Relaxed surfaces of Pd3Sn (Pm-3m)

Miller indices refer to the conventional cell with roughly a = 4.0 Å. A slab's termination, or an adsorbate's site, needn't be the most stable one. Unless it was free, the lattice is the bulk crystal's, which may come from another functional.

A (111) slab (12 Pd and 4 Sn atoms), relaxed in r2SCAN:
16
Lattice="5.6591 0 0 2.8295 4.9009 0 0 0 21.2109" pbc="T T F"
Pd 1.414 0.816 7.188
Pd 4.245 0.816 7.188
Pd 2.83 3.268 7.188
Sn 5.659 3.267 7.157
Sn 2.83 1.634 9.422
Pd 5.659 1.631 9.468
Pd 4.242 4.085 9.468
Pd 7.076 4.085 9.468
Pd 2.83 0.003 11.743
Pd 1.417 2.449 11.743
Pd 4.242 2.449 11.743
Sn 0 0 11.789
Pd 1.415 0.817 14.023
Pd 4.244 0.817 14.023
Pd 2.83 3.266 14.023
Sn 5.659 3.267 14.054

A (111) slab with H added as an adsorbate (1 H, 36 Pd and 12 Sn atoms), relaxed in r2SCAN with the first 24 atoms held:
49
Lattice="8.4886 4.9009 0 0 9.8018 0 0 0 21.2109" pbc="T T F"
Pd 1.414 0.816 5.938
Sn 0 3.267 5.907
Pd 2.83 3.268 5.938
Sn 5.659 3.267 5.907
Pd 1.415 5.717 5.938
Pd 4.244 5.717 5.938
Pd 7.075 5.717 5.938
Pd 0 8.169 5.938
Sn 2.83 8.168 5.907
Pd 5.659 8.169 5.938
Pd 4.245 10.618 5.938
Pd 7.073 10.618 5.938
Pd 0 1.631 8.218
Sn 2.83 1.634 8.172
Pd 1.417 4.085 8.218
Pd 4.242 4.085 8.218
Pd 7.076 4.085 8.218
Sn 0 6.535 8.172
Pd 2.83 6.532 8.218
Sn 5.659 6.535 8.172
Pd 1.413 8.986 8.218
Pd 4.247 8.986 8.218
Pd 7.072 8.986 8.218
Pd 5.659 11.433 8.218
Sn 0 0 10.544
Pd 1.422 2.452 10.503
Pd 4.238 2.452 10.503
Pd 0.005 4.906 10.503
Pd 5.654 4.906 10.503
Pd 1.413 7.345 10.503
Pd 4.246 7.345 10.503
Pd 7.068 7.348 10.495
Pd 2.83 9.809 10.495
Sn 5.659 9.802 10.544
Pd 7.08 12.249 10.495
Sn 2.83 4.901 10.574
Pd 7.07 5.722 12.777
Sn 2.83 8.172 12.807
Pd 5.661 8.163 12.777
Sn 8.485 8.166 12.807
Pd 1.42 10.62 12.777
Pd 4.239 10.62 12.777
Pd 7.078 10.623 12.777
Sn 5.662 13.067 12.807
Pd 8.487 13.064 12.777
Pd 2.83 3.281 12.853
Pd 1.426 5.711 12.853
Pd 4.233 5.711 12.853
H 2.83 4.901 13.734

A (111) slab with H added as an adsorbate (1 H, 36 Pd and 12 Sn atoms), relaxed in r2SCAN with the first 24 atoms held:
49
Lattice="8.4886 4.9009 0 0 9.8018 0 0 0 21.2109" pbc="T T F"
Pd 1.414 0.816 5.938
Sn 0 3.267 5.907
Pd 2.83 3.268 5.938
Sn 5.659 3.267 5.907
Pd 1.415 5.717 5.938
Pd 4.244 5.717 5.938
Pd 7.075 5.717 5.938
Pd 0 8.169 5.938
Sn 2.83 8.168 5.907
Pd 5.659 8.169 5.938
Pd 4.245 10.618 5.938
Pd 7.073 10.618 5.938
Pd 0 1.631 8.218
Sn 2.83 1.634 8.172
Pd 1.417 4.085 8.218
Pd 4.242 4.085 8.218
Pd 7.076 4.085 8.218
Sn 0 6.535 8.172
Pd 2.83 6.532 8.218
Sn 5.659 6.535 8.172
Pd 1.413 8.986 8.218
Pd 4.247 8.986 8.218
Pd 7.072 8.986 8.218
Pd 5.659 11.433 8.218
Sn 0 0.008 10.536
Pd 1.419 2.454 10.498
Pd 0 4.907 10.515
Sn 2.837 4.897 10.536
Pd 5.664 4.903 10.498
Pd 1.409 7.348 10.515
Pd 4.244 7.346 10.498
Pd 7.069 7.355 10.498
Pd 2.825 9.804 10.498
Sn 5.652 9.798 10.536
Pd 4.245 12.247 10.498
Pd 7.079 12.249 10.515
Sn 0 3.245 12.817
Pd 2.827 3.267 12.779
Sn 5.64 3.278 12.817
Pd 4.244 5.72 12.779
Pd 7.073 5.716 12.779
Sn 2.849 8.179 12.817
Pd 5.661 8.168 12.779
Pd 1.416 10.617 12.779
Pd 4.245 10.621 12.779
Pd 1.448 5.699 12.855
Pd 0 8.206 12.855
Pd 7.041 10.6 12.855
H 0 6.535 13.449
